Relaxed point defects in S2TeSr3 (C2/m)

Each is one defect in a periodic cell, named by the atoms that it adds and removes. Nearby atoms may have rearranged, and its site needn't be the most stable one. Unless it was free, the lattice is the bulk crystal's, which may come from another functional.

One S vacancy (S15Sr24Te8, charge +2), relaxed in r2SCAN+rVV10:
47
Lattice="-8.8949 2.2005 -7.2115 -2.5466 8.8019 7.2189 2.5466 8.8019 -7.2189" pbc="T T T"
S -3.931 11.001 -10.915
Sr -2.539 8.804 -9.255
Sr -6.456 6.58 -9.095
Sr -6.433 11.002 -9.115
Sr -6.461 15.416 -9.096
Te -1.158 10.941 -7.252
Te -5.158 4.35 -7.2
S -8.891 6.548 -7.218
Te -5.057 8.788 -7.224
Te -5.06 13.211 -7.211
Sr -7.724 8.81 -5.441
Sr -7.727 13.19 -5.44
Sr -7.66 4.594 -5.218
Sr -3.789 6.602 -5.206
Sr -3.763 10.995 -5.223
Sr -3.784 15.411 -5.202
Sr -7.667 17.401 -5.205
Sr -0.137 8.797 -5.085
S -6.367 11.003 -3.716
S -2.481 4.448 -3.598
S -6.419 6.643 -3.622
S 1.269 6.611 -3.621
S -10.159 8.812 -3.598
S 1.269 10.988 -3.622
S -10.158 13.189 -3.6
S -2.473 13.158 -3.596
S -6.411 15.353 -3.621
S -2.525 8.797 -3.503
Sr -8.754 11.004 -2.133
Sr -1.223 2.399 -2.017
Sr -5.107 4.391 -2.017
Sr -5.129 8.806 -1.997
Sr -5.104 13.197 -2.014
Sr -1.228 15.205 -2.002
Sr -1.161 6.61 -1.781
Sr -1.166 10.989 -1.781
Te -3.829 6.591 -0.01
S 0.001 8.8 -0.003
Te -7.733 8.859 0.031
Te -3.834 11.013 0.004
S -0.002 13.252 -0.001
Te -3.734 15.453 -0.021
Sr -2.431 4.385 1.877
Sr -2.459 8.8 1.896
Sr -2.437 13.22 1.877
Sr -6.353 10.997 2.035
S -4.964 8.801 3.696

One Te vacancy (S16Sr24Te7, charge +2), relaxed in r2SCAN+rVV10:
47
Lattice="-8.8949 2.2005 -7.2115 -2.5466 8.8019 7.2189 2.5466 8.8019 -7.2189" pbc="T T T"
S -3.9 11.002 -10.86
S -7.613 8.814 -10.813
Sr -2.583 8.786 -9.235
Sr -6.439 6.593 -9.094
Sr -6.426 11.008 -9.115
Sr -6.43 15.4 -9.113
Te -5.082 8.792 -7.186
Te -1.278 10.997 -7.248
Te -5.077 13.217 -7.177
Sr -7.741 4.394 -5.426
Sr -7.756 8.787 -5.426
Sr -7.765 13.204 -5.423
Sr -7.729 17.619 -5.417
Sr 0.095 8.792 -5.346
Sr -3.767 6.587 -5.185
Sr -3.778 10.999 -5.191
Sr -3.765 15.415 -5.182
S -6.451 6.575 -3.689
S -6.457 15.431 -3.688
S -2.435 4.375 -3.604
S -10.167 8.782 -3.593
S -6.424 10.999 -3.638
S 1.272 11.003 -3.627
S -2.489 8.838 -3.505
S -2.489 13.158 -3.503
Sr -5.2 8.711 -2.182
Sr -5.202 13.294 -2.191
Sr -5.127 4.414 -2.018
Sr -8.983 11 -1.895
Sr -1.073 11 -1.9
Sr -1.157 2.197 -1.815
Sr -1.156 6.614 -1.812
Sr -1.16 15.386 -1.808
S 0.001 4.402 -0.017
Te -3.824 6.712 -0.031
Te -7.54 8.845 0.019
S -0.097 8.855 0.01
Te -7.533 13.148 0.016
S -0.077 13.16 -0.001
Te -3.829 15.285 -0.033
Sr -2.455 4.402 1.87
Sr -2.406 8.715 2.009
Sr -2.396 13.289 2.005
Sr -6.441 11 2.165
S -4.985 8.827 3.617
S -1.31 11.001 3.56
S -2.545 8.785 7.2

One Sr vacancy (S16Sr23Te8, charge -2), relaxed in r2SCAN+rVV10:
47
Lattice="-8.8949 2.2005 -7.2115 -2.5466 8.8019 7.2189 2.5466 8.8019 -7.2189" pbc="T T T"
S -3.712 10.999 -11.004
Sr -2.64 8.854 -9.255
Sr -6.438 6.68 -9.118
Sr -6.432 15.328 -9.121
Te -5.084 4.419 -7.214
S -8.885 6.611 -7.215
Te -1.27 6.633 -7.243
Te -5.102 8.853 -7.188
Te -1.252 10.979 -7.219
Te -5.111 13.139 -7.206
S -8.883 15.395 -7.219
Sr -7.746 8.843 -5.428
Sr -7.749 13.167 -5.427
Sr -7.734 4.362 -5.327
Sr -7.741 17.641 -5.332
Sr -3.78 6.622 -5.189
Sr 0.164 8.8 -5.226
Sr -3.782 11.007 -5.196
Sr -3.798 15.371 -5.211
S 1.226 6.489 -3.698
S -6.43 6.591 -3.656
S 1.231 11.117 -3.702
S -6.435 15.413 -3.658
S -2.455 4.401 -3.554
S -10.174 8.805 -3.576
S -6.436 11.01 -3.635
S -2.435 8.802 -3.546
S -2.462 13.215 -3.547
Sr -5.124 8.79 -2.064
Sr -5.172 4.34 -2.039
Sr -5.115 13.227 -2.046
Sr -8.99 11.007 -1.899
Sr -1.153 2.22 -1.805
Sr -1.065 6.659 -1.795
Sr -1.041 10.93 -1.801
Sr -1.153 15.387 -1.805
Te -3.826 6.594 -0.061
Te -3.797 10.999 -0.082
Te -7.631 8.793 0.004
S -11.429 11.005 0.01
S -0.163 8.799 0.164
Sr -2.457 4.425 1.891
Sr -2.496 8.796 1.927
Sr -2.46 13.192 1.884
Sr -6.279 11.006 2.007
S -1.284 11.003 3.631
S -5.017 8.791 3.674

One Sr vacancy (S16Sr23Te8, charge -1, atomic moments summing to 0.5 μB), relaxed in r2SCAN+rVV10:
47
Lattice="-8.8949 2.2005 -7.2115 -2.5466 8.8019 7.2189 2.5466 8.8019 -7.2189" pbc="T T T"
S -3.705 11.001 -11.021
Sr -2.585 8.865 -9.318
Sr -6.462 6.693 -9.153
Sr -6.449 15.317 -9.146
Te -5.127 9.069 -7.261
Te -5.152 12.909 -7.279
Te -5.085 4.495 -7.21
S -8.868 6.623 -7.214
Te -1.307 6.666 -7.24
Te -1.262 10.981 -7.219
S -8.872 15.387 -7.214
Sr -7.779 8.845 -5.391
Sr -7.785 13.154 -5.396
Sr -7.743 4.363 -5.334
Sr -7.747 17.644 -5.335
Sr -3.76 6.635 -5.151
Sr 0.174 8.806 -5.223
Sr -3.789 15.34 -5.199
Sr -3.695 11.011 -5.074
S 1.222 6.495 -3.697
S -6.42 6.602 -3.67
S 1.23 11.116 -3.698
S -6.428 15.4 -3.674
S -2.455 4.408 -3.571
S -10.181 8.805 -3.562
S -6.424 11.011 -3.628
S -2.434 8.794 -3.529
S -2.455 13.23 -3.53
Sr -5.128 4.33 -2.084
Sr -5.13 8.79 -2.042
Sr -5.118 13.234 -2.032
Sr -8.984 11.012 -1.88
Sr -1.155 2.223 -1.798
Sr -1.068 6.653 -1.782
Sr -1.025 10.924 -1.776
Sr -1.158 15.396 -1.79
Te -3.858 6.566 -0.062
Te -3.796 11.001 -0.085
Te -7.637 8.733 0.006
S -11.424 11.007 0.007
S -0.161 8.781 0.176
Sr -2.449 4.424 1.89
Sr -2.509 8.789 1.926
Sr -2.467 13.198 1.877
Sr -6.277 11.006 1.978
S -1.296 11.003 3.636
S -5.017 8.782 3.654

One interstitial Sr atom (S16Sr25Te8, charge +2), relaxed in r2SCAN+rVV10:
49
Lattice="-8.8949 2.2005 -7.2115 -2.5466 8.8019 7.2189 2.5466 8.8019 -7.2189" pbc="T T T"
S -7.596 8.809 -10.855
S -3.872 10.881 -10.819
Sr -6.325 6.595 -9.438
Sr -2.509 8.769 -9.261
Sr -6.484 11.008 -9.097
Sr -6.435 15.403 -9.117
Te -5.059 8.853 -7.178
Te -1.26 10.961 -7.226
Te -5.059 13.181 -7.216
Sr -6.702 6.604 -6.104
Sr -7.717 13.296 -5.464
Sr -7.721 17.514 -5.464
Sr -7.869 3.823 -5.284
Sr 0.045 8.782 -5.303
Sr -7.881 9.393 -5.297
Sr -3.751 15.402 -5.232
Sr -3.737 11.056 -5.148
Sr -3.495 6.584 -5.039
S -6.389 15.408 -3.699
S 1.276 10.98 -3.616
S -6.422 11.121 -3.609
S -10.141 13.182 -3.643
S -2.448 13.225 -3.576
S -2.409 4.358 -3.543
S -2.432 8.834 -3.541
S -6.363 6.585 -3.443
Sr -5.063 13.239 -2.064
Sr -5.067 4.341 -1.994
Sr -5.088 8.851 -2.005
Sr -1.164 2.152 -1.852
Sr -9.035 10.997 -1.883
Sr -1.157 15.369 -1.86
Sr -1.133 6.627 -1.821
Sr -1.175 11.054 -1.839
S -0.195 4.384 -0.103
Te -3.797 6.602 -0.046
Te -7.613 8.825 0.004
S -0.042 8.915 -0.048
Te -3.841 11.046 -0.028
Te -7.604 13.153 0.04
S 0.001 13.205 -0.033
Te -3.799 15.392 -0.034
S -0.038 17.499 -0.039
Sr -2.463 4.402 1.895
Sr -2.545 8.834 1.891
Sr -2.44 13.187 1.877
Sr -6.294 10.952 2.078
S -1.271 6.63 3.591
S -5.004 8.776 3.654

S in place of one Sr atom (S17Sr23Te8, charge -4), relaxed in r2SCAN+rVV10:
48
Lattice="-8.8949 2.2005 -7.2115 -2.5466 8.8019 7.2189 2.5466 8.8019 -7.2189" pbc="T T T"
S -3.859 11.055 -10.879
S -7.53 13.131 -10.842
Sr -2.603 8.745 -9.234
Sr -6.384 6.642 -9.093
Sr -6.43 10.962 -9.111
Sr -6.472 15.402 -9.119
Te -5.107 13.194 -7.273
Te -1.334 11.012 -7.219
S -8.86 15.431 -7.176
Te -5.046 8.873 -7.102
Sr -7.795 8.693 -5.467
Sr -7.854 17.752 -5.479
Sr -7.673 4.376 -5.418
Sr 0 8.821 -5.301
Sr -3.766 6.595 -5.206
Sr -7.39 13.242 -4.936
Sr -3.879 15.192 -4.898
Sr -3.902 11.246 -4.808
S -6.433 6.535 -3.653
S -6.729 10.504 -3.684
S -6.809 15.958 -3.689
S 1.165 6.648 -3.596
S -1.834 13.131 -3.558
S -2.467 4.388 -3.545
S -2.49 8.791 -3.498
S -10.155 13.2 -3.549
S -5.09 13.277 -3.35
Sr -5.131 4.396 -2.027
Sr -5.161 8.82 -1.997
Sr -8.917 10.97 -1.883
Sr -1.189 2.172 -1.836
Sr -1.208 6.616 -1.813
Sr -1.173 15.325 -1.828
Sr -1.092 11.022 -1.744
S 0.014 4.341 -0.085
S -0.048 0.075 -0.037
Te -3.866 6.578 0.037
S 0.007 8.717 -0.031
Te -3.795 11.006 -0.004
Te -7.564 13.203 0.003
Te -3.804 15.369 0.006
Te -7.633 8.724 0.103
Sr -2.322 4.368 1.834
Sr -2.407 8.811 1.897
Sr -2.409 13.183 1.877
Sr -6.305 10.99 2
S -1.275 6.602 3.602
S -5.005 8.795 3.688

S in place of one Sr atom (S17Sr23Te8, charge +1, atomic moments summing to 0.6 μB), relaxed in r2SCAN+rVV10:
48
Lattice="-8.8949 2.2005 -7.2115 -2.5466 8.8019 7.2189 2.5466 8.8019 -7.2189" pbc="T T T"
S -3.897 11.052 -10.913
S -7.566 13.194 -10.838
Sr -2.679 8.812 -9.383
Sr -6.395 6.651 -9.204
Sr -6.442 10.996 -9.081
Sr -6.427 15.391 -9.098
S -8.841 6.549 -7.26
Te -1.317 10.894 -7.252
Te -5.035 8.791 -7.183
Te -5.065 13.195 -7.187
Sr -7.738 8.785 -5.453
Sr -7.753 4.385 -5.392
Sr -7.756 17.606 -5.445
Sr -7.682 13.196 -5.312
Sr 0.118 8.843 -5.245
Sr -3.788 6.651 -5.095
Sr -3.824 11.082 -5.04
Sr -3.827 15.301 -5.041
S -6.441 6.534 -3.694
S -6.534 10.871 -3.729
S -6.542 15.522 -3.732
S -2.454 4.394 -3.613
S 1.238 6.622 -3.629
S -10.139 8.762 -3.626
S -2.26 13.188 -3.594
S -2.453 8.807 -3.545
Sr -5.225 8.775 -2.153
Sr -5.117 4.392 -2.018
Sr -8.921 10.938 -1.979
Sr -1.089 11.041 -1.872
Sr -1.098 15.338 -1.895
Sr -1.156 2.169 -1.809
Sr -1.169 6.61 -1.805
S -4.988 13.192 -0.687
Te -3.855 10.963 -0.103
Te -7.478 13.21 -0.053
Te -3.868 15.417 -0.113
Te -3.859 6.683 -0.019
Te -7.59 8.797 0.045
S -0.049 8.824 -0.017
S -0.048 13.198 -0.007
Sr -2.448 4.382 1.846
Sr -2.413 13.19 1.946
Sr -2.404 8.749 1.976
Sr -6.334 10.94 2.12
S -1.281 10.993 3.614
S -4.999 8.777 3.668
S -2.543 8.805 7.2

S in place of one Sr atom (S17Sr23Te8, charge -1, atomic moments summing to 0.6 μB), loosely relaxed in r2SCAN+rVV10:
48
Lattice="-8.8949 2.2005 -7.2115 -2.5466 8.8019 7.2189 2.5466 8.8019 -7.2189" pbc="T T T"
S -3.915 11.004 -10.861
Sr -2.621 8.738 -9.308
Sr -6.394 6.569 -9.132
Sr -6.449 10.969 -9.105
Sr -6.488 15.389 -9.092
Te -1.341 6.552 -7.212
Te -5.07 8.783 -7.183
S 2.485 8.813 -7.229
S -8.898 10.945 -7.199
Te -1.348 10.968 -7.193
Te -5.099 13.18 -7.156
Sr -7.7 4.371 -5.419
Sr -7.757 8.762 -5.394
Sr -7.81 17.631 -5.429
Sr 0.065 8.804 -5.29
Sr -7.698 13.192 -5.269
Sr -3.867 6.544 -5.146
Sr -3.919 10.97 -5.063
Sr -3.894 15.41 -5.109
S -6.62 15.575 -3.767
S -6.565 10.837 -3.733
S -6.48 6.563 -3.615
S 1.211 6.605 -3.604
S -2.498 8.755 -3.552
S 1.264 10.981 -3.607
S -2.197 13.012 -3.614
S -2.497 4.387 -3.525
S -3.764 13.954 -2.56
Sr -5.156 4.375 -2.014
Sr -5.168 8.852 -2.005
Sr -8.936 11.011 -1.906
Sr -1.196 2.181 -1.816
Sr -1.197 6.578 -1.811
Sr -1.191 15.43 -1.828
Sr -1.137 10.885 -1.709
S -0.012 4.372 -0.028
Te -3.882 6.577 0.015
Te -7.663 8.788 0.038
Te -3.833 11.024 -0.028
Te -7.577 13.199 -0.01
S -0.055 13.189 -0.015
Sr -2.34 4.394 1.816
Sr -2.492 8.807 1.9
Sr -2.468 13.148 1.92
Sr -6.328 11.019 2.001
S -1.307 6.58 3.612
S -1.298 10.981 3.631
S -5.026 8.828 3.666

S in place of one Sr atom (S17Sr23Te8, charge -3, atomic moments summing to 0.6 μB), relaxed in r2SCAN+rVV10:
48
Lattice="-8.8949 2.2005 -7.2115 -2.5466 8.8019 7.2189 2.5466 8.8019 -7.2189" pbc="T T T"
S -3.866 11 -10.866
S -7.549 13.148 -10.825
Sr -2.57 8.708 -9.223
Sr -6.379 6.601 -9.077
Sr -6.423 10.966 -9.104
Sr -6.451 15.396 -9.113
Te -5.079 13.196 -7.256
S -8.875 10.95 -7.216
Te -1.349 10.995 -7.202
S -8.858 15.399 -7.182
Te -5.035 8.865 -7.114
Sr -7.827 17.715 -5.472
Sr -7.676 4.365 -5.402
Sr -7.771 8.702 -5.442
Sr 0.02 8.808 -5.295
Sr -3.759 6.597 -5.194
Sr -7.521 13.189 -5.113
Sr -3.809 15.254 -4.993
Sr -3.943 11.283 -4.818
S -6.642 10.593 -3.7
S -6.727 15.806 -3.731
S -6.432 6.539 -3.64
S 1.222 6.621 -3.584
S -10.162 8.791 -3.597
S -1.988 13.146 -3.582
S -10.155 13.189 -3.557
S -2.452 4.383 -3.536
S -2.486 8.814 -3.507
S -5.309 13.595 -3.278
Sr -5.112 4.376 -2.038
Sr -5.141 8.8 -1.998
Sr -8.901 10.986 -1.882
Sr -1.188 2.168 -1.815
Sr -1.179 6.612 -1.813
Sr -1.115 11.014 -1.764
Sr -1.176 15.33 -1.814
S 0.016 4.345 -0.061
S -0.029 0.046 -0.025
Te -3.837 6.572 0.019
Te -3.807 11.012 -0.024
Te -7.563 13.197 0.034
Te -3.796 15.36 0.024
Te -7.617 8.735 0.09
Sr -2.355 4.361 1.858
Sr -2.423 8.807 1.898
Sr -2.422 13.177 1.887
Sr -6.3 10.991 2.012
S -5 8.783 3.685

Te in place of one Sr atom (S16Sr23Te9, charge -4), relaxed in r2SCAN+rVV10:
48
Lattice="-8.8949 2.2005 -7.2115 -2.5466 8.8019 7.2189 2.5466 8.8019 -7.2189" pbc="T T T"
S -6.373 10.757 -14.065
S -3.812 10.996 -10.841
Sr -2.555 8.748 -9.217
Sr -6.45 10.978 -9.246
Sr -6.814 6.334 -9.076
Sr -6.427 15.489 -9.145
S -8.819 11.019 -7.382
Te -4.909 13.155 -7.435
Te -5.215 8.809 -7.341
S -8.847 15.392 -7.293
Te -1.238 10.972 -7.201
Te -5.111 4.34 -7.129
S -8.862 6.84 -6.821
Sr -7.458 13.222 -5.723
Sr -7.831 4.418 -5.41
Sr -3.958 6.795 -5.303
Sr 0.045 8.754 -5.305
Sr -7.79 9.026 -5.326
Sr -3.848 15.301 -5.291
Sr -7.699 17.485 -5.299
Sr -3.737 10.975 -5.235
S -9.397 13.03 -3.96
S -2.724 4.872 -3.799
S -6.231 10.982 -3.706
S -6.364 15.347 -3.691
S 1.252 6.515 -3.581
S -6.476 6.672 -3.627
S 1.242 11.027 -3.594
S -2.485 8.831 -3.543
S -2.498 13.163 -3.544
Te -0.825 2.367 -2.504
Sr -4.942 4.431 -2.077
Sr -5.122 8.82 -2.025
Sr -5.194 13.178 -2.047
Sr -1.159 6.402 -1.798
Sr -1.182 10.983 -1.814
Sr -9.425 11.168 -1.75
Sr -1.243 15.441 -1.754
Te -3.767 6.7 0.04
Te -7.633 8.912 0.023
Te -3.831 11.003 -0.004
Te -3.863 15.304 0.048
Sr -2.478 4.425 1.911
Sr -2.5 13.019 2.139
Sr -2.593 9.011 2.257
Sr -6.077 11.011 2.364
S -5.262 8.409 3.584
S -1.357 6.665 3.698

Te in place of one Sr atom (S16Sr23Te9, charge -3, atomic moments summing to 0.6 μB), relaxed in r2SCAN+rVV10:
48
Lattice="-8.8949 2.2005 -7.2115 -2.5466 8.8019 7.2189 2.5466 8.8019 -7.2189" pbc="T T T"
S -6.356 10.753 -14.122
S -3.866 10.993 -10.849
Sr -2.565 8.761 -9.23
Sr -6.474 10.976 -9.21
Sr -6.451 15.467 -9.135
Sr -6.71 6.431 -9.047
Te -4.967 13.161 -7.378
Te -5.17 8.819 -7.294
Te -1.148 11.001 -7.314
S -8.878 15.381 -7.255
Te -5.102 4.353 -7.141
S -8.863 6.853 -6.862
Sr -7.516 13.198 -5.629
Sr -7.838 4.417 -5.444
Sr -3.919 6.742 -5.258
Sr 0.068 8.776 -5.329
Sr -7.768 8.988 -5.316
Sr -3.686 10.979 -5.261
Sr -3.849 15.309 -5.253
Sr -7.714 17.494 -5.303
S -9.547 13.052 -3.899
S -2.725 4.755 -3.723
S -6.249 11.008 -3.708
S -6.403 15.343 -3.66
S 1.241 6.534 -3.579
S -6.488 6.669 -3.629
S -2.475 8.828 -3.555
S 1.242 11.021 -3.602
S -2.489 13.16 -3.55
Te -0.571 2.38 -2.495
Sr -5.034 4.44 -2.087
Sr -5.127 8.827 -2.033
Sr -5.172 13.181 -2.036
Sr -1.173 6.449 -1.791
Sr -1.177 10.984 -1.808
Sr -1.238 15.44 -1.761
Sr -9.318 11.103 -1.743
S 0.033 8.817 -0.106
Te -3.804 6.677 0.022
Te -7.633 8.869 0.026
Te -3.838 11.006 0.004
Te -3.864 15.324 0.045
Sr -2.468 4.429 1.897
Sr -2.511 13.077 2.088
Sr -2.597 8.928 2.153
Sr -6.192 11 2.264
S -5.248 8.475 3.581
S -1.352 6.662 3.69

Sr in place of one S atom (S15Sr25Te8, charge +2), loosely relaxed in r2SCAN+rVV10:
48
Lattice="-8.8949 2.2005 -7.2115 -2.5466 8.8019 7.2189 2.5466 8.8019 -7.2189" pbc="T T T"
S -3.845 11.025 -10.864
S -7.636 8.787 -10.773
S -7.636 13.23 -10.771
Sr -2.576 8.811 -9.322
Sr -6.376 6.587 -9.128
Sr -6.392 11.023 -9.127
Sr -6.359 15.401 -9.101
Sr 1.241 8.8 -7.897
Te -5.039 8.805 -7.261
Te -1.1 10.935 -7.294
S -8.843 6.644 -7.234
S -8.857 11 -7.199
Te -5.01 13.192 -7.2
S -8.842 15.356 -7.217
Sr -7.683 8.811 -5.413
Sr -7.676 13.181 -5.417
Sr -7.676 4.45 -5.328
Sr -3.811 6.657 -5.251
Sr -7.695 17.555 -5.305
Sr -3.795 10.939 -5.241
Sr -3.771 15.386 -5.188
Sr -0.161 8.804 -4.866
S -2.503 4.601 -3.695
S -6.412 6.614 -3.661
S -6.389 10.987 -3.68
S -2.501 13.012 -3.692
S -6.392 15.382 -3.656
S -10.111 8.76 -3.63
S -10.115 13.233 -3.638
S -2.579 8.798 -3.457
Sr -1.113 2.815 -2.145
Sr -1.103 14.78 -2.129
Sr -5.098 4.44 -2.045
Sr -5.149 8.794 -1.975
Sr -8.83 10.996 -1.995
Sr -5.102 13.171 -2.046
Sr -1.153 6.678 -1.731
Sr -1.158 10.922 -1.727
Te -3.657 15.475 -0.083
Te -3.807 6.586 0.03
Te -3.816 11.019 0.028
Te -7.601 13.196 0.014
Te -7.636 8.824 0.075
Sr -2.347 4.357 1.824
Sr -2.357 13.251 1.824
Sr -2.413 8.802 1.931
Sr -6.334 11.031 2.033
S -4.871 8.808 3.781

Sr in place of one S atom (S15Sr25Te8, charge +4), relaxed in r2SCAN+rVV10:
48
Lattice="-8.8949 2.2005 -7.2115 -2.5466 8.8019 7.2189 2.5466 8.8019 -7.2189" pbc="T T T"
S -4.123 11.013 -11.13
Sr -2.533 8.744 -9.259
Sr -6.498 11.004 -9.151
Sr -6.54 6.555 -9.063
Sr -6.553 15.443 -9.064
Te -5.071 8.775 -7.304
Te -1.151 10.928 -7.321
Te -5.083 13.221 -7.284
Te -5.29 4.298 -7.169
Sr -7.72 8.872 -5.52
Sr -7.728 13.137 -5.514
Sr -3.736 10.992 -5.316
Sr -3.807 6.661 -5.206
Sr -3.808 15.357 -5.208
Sr -0.199 8.805 -5.093
Sr -7.745 5.036 -5.035
Sr -7.743 16.979 -5.016
S -6.264 11.007 -3.824
S -2.545 4.472 -3.628
S 1.221 6.597 -3.635
S 1.221 11.014 -3.647
S -2.497 13.134 -3.626
S -10.162 13.177 -3.608
S -6.383 6.824 -3.527
S -2.555 8.817 -3.515
S -6.366 15.18 -3.523
Sr -8.613 10.998 -2.426
Sr -1.266 2.428 -2.082
Sr -1.286 15.185 -2.053
Sr -5.113 4.444 -2.023
Sr -5.094 8.882 -1.975
Sr -5.052 13.126 -1.997
Sr -1.22 6.631 -1.796
Sr -1.216 10.985 -1.8
S -0.043 4.364 -0.021
Te -3.883 6.616 -0.017
S -0.036 8.804 -0.028
Te -3.856 11.01 0.046
S -0.052 13.25 0.001
Te -3.752 15.441 -0.023
Te -7.862 8.904 0.06
Sr -10.087 11.013 0.657
Sr -2.508 4.397 1.845
Sr -2.496 8.786 1.888
Sr -2.492 13.219 1.881
Sr -6.302 10.988 2.081
S -1.277 6.618 3.6
S -5.003 8.784 3.676

Sr in place of one S atom (S15Sr25Te8, charge -2, atomic moments summing to 0.6 μB), relaxed in r2SCAN+rVV10:
48
Lattice="-8.8949 2.2005 -7.2115 -2.5466 8.8019 7.2189 2.5466 8.8019 -7.2189" pbc="T T T"
S -7.551 8.723 -10.854
S -3.873 11.004 -10.846
Sr -2.531 8.789 -9.25
Sr -6.494 11.006 -9.164
Sr -6.484 15.408 -9.181
Sr -6.394 6.592 -9.145
S -8.8 6.699 -7.344
Te -5.075 4.397 -7.185
Te -5.056 8.795 -7.239
Te -1.231 11.007 -7.217
Te -5.108 13.237 -7.228
S -8.885 10.968 -7.028
S -8.894 15.437 -7.012
Sr 0.342 8.484 -5.594
Sr -7.781 4.41 -5.412
Sr -7.678 8.807 -5.389
Sr -7.654 17.586 -5.36
Sr -3.92 11.015 -5.269
Sr -7.693 13.222 -5.3
Sr -3.764 6.608 -5.191
Sr -3.74 15.398 -5.195
Sr -0.571 10.986 -4.119
S -6.405 6.607 -3.673
S -6.417 11.001 -3.66
S -10.109 8.879 -3.631
S -2.479 8.85 -3.608
S -10.146 13.197 -3.575
S -2.45 13.151 -3.615
S -6.357 15.399 -3.643
S -2.469 4.417 -3.536
Sr -5.117 8.831 -2.086
Sr -5.11 13.157 -2.056
Sr -5.119 4.415 -2.044
Sr -1.079 6.737 -1.896
Sr -8.951 10.998 -1.905
Sr -1.081 15.274 -1.884
Sr -1.11 2.203 -1.807
Sr -1.131 11.007 -1.219
Te -3.811 6.703 -0.116
S -11.342 10.903 -0.118
Te -3.817 15.303 -0.097
Te -7.596 8.777 0.003
Te -3.932 10.996 0.059
Sr -2.221 4.716 1.627
Sr -2.468 8.821 1.966
Sr -2.482 13.182 1.981
Sr -6.376 10.998 2.092
S -4.998 8.785 3.683

Sr in place of one S atom (S15Sr25Te8, charge -4), relaxed in r2SCAN+rVV10:
48
Lattice="-8.8949 2.2005 -7.2115 -2.5466 8.8019 7.2189 2.5466 8.8019 -7.2189" pbc="T T T"
S -3.848 10.983 -10.851
Sr -2.547 8.79 -9.255
Sr -6.44 6.579 -9.136
Sr -6.404 10.808 -9.016
Sr -6.43 15.569 -9.041
Te -1.246 11.003 -7.229
Te -5.108 13.198 -7.207
Te -5.023 8.721 -7.134
S -8.914 10.975 -7.14
Sr -7.646 4.379 -5.508
Sr 0.094 8.631 -5.418
Sr -7.772 8.735 -5.386
Sr -7.768 13.21 -5.426
Sr -7.784 17.662 -5.365
Sr -3.724 11.016 -5.189
Sr -3.802 15.415 -5.187
Sr -3.746 6.574 -5.119
S -6.355 6.629 -3.668
S -6.433 10.998 -3.711
S -6.435 15.427 -3.682
S 1.264 6.53 -3.596
S -2.537 8.782 -3.551
Sr 1.263 10.996 -3.611
S -2.505 13.221 -3.591
S -2.461 4.405 -3.512
Sr -5.15 8.83 -2.099
Sr -5.125 13.177 -2.123
Sr -5.173 4.387 -2.033
Sr -8.996 11.018 -1.926
Sr -1.117 15.34 -1.857
Sr -1.137 2.194 -1.792
Sr -1.128 6.671 -1.834
Sr -1.261 11.028 -1.703
S 0.019 4.432 -0.088
Te -3.872 6.679 -0.082
Te -3.838 15.324 -0.081
Te -3.891 11.008 0.012
Te -7.559 13.2 -0.008
Te -7.611 8.881 0.078
S -0.045 13.257 0.106
Sr -2.481 4.593 1.79
Sr -2.456 8.825 1.912
Sr -2.447 13.19 1.923
Sr -6.326 11.028 2.122
S -1.27 6.675 3.587
S -1.279 11.002 3.606
S -5.007 8.779 3.677
S -2.505 8.744 7.102

Sr in place of one S atom (S15Sr25Te8, charge +3, atomic moments summing to 0.2 μB), relaxed in r2SCAN+rVV10:
48
Lattice="-8.8949 2.2005 -7.2115 -2.5466 8.8019 7.2189 2.5466 8.8019 -7.2189" pbc="T T T"
S -3.864 11.026 -10.887
S -7.626 8.801 -10.801
S -7.623 13.216 -10.796
Sr -2.605 8.815 -9.329
Sr -6.375 6.593 -9.124
Sr -6.391 11.022 -9.119
Sr -6.356 15.398 -9.09
Sr 1.131 8.797 -7.971
Te -5.039 8.805 -7.261
Te -1.072 10.929 -7.291
S -8.835 6.616 -7.229
S -8.85 11.001 -7.199
Te -5.006 13.183 -7.203
S -8.837 15.381 -7.211
Sr -7.684 8.817 -5.414
Sr -7.673 13.176 -5.418
Sr -7.652 4.504 -5.286
Sr -7.672 17.503 -5.267
Sr -3.824 6.667 -5.243
Sr -3.8 10.932 -5.239
Sr -3.77 15.374 -5.199
Sr -0.184 8.805 -4.85
S -2.505 4.613 -3.703
S -6.409 6.628 -3.652
S -6.376 10.984 -3.689
S -2.497 12.998 -3.699
S -10.122 8.781 -3.594
S -10.123 13.213 -3.603
S -6.383 15.375 -3.649
S -2.581 8.798 -3.449
Sr -1.122 2.846 -2.158
Sr -5.101 13.16 -2.051
Sr -1.113 14.747 -2.139
Sr -5.096 4.447 -2.045
Sr -5.144 8.797 -1.96
Sr -8.777 10.995 -2.036
Sr -1.151 6.684 -1.728
Sr -1.158 10.915 -1.724
Te -3.634 15.476 -0.075
Te -3.804 6.583 0.032
Te -3.813 11.025 0.034
Te -7.626 13.194 0.009
Te -7.66 8.837 0.078
Sr -2.34 4.367 1.83
Sr -2.351 13.239 1.829
Sr -2.402 8.802 1.916
Sr -6.335 11.043 2.024
S -4.851 8.806 3.785
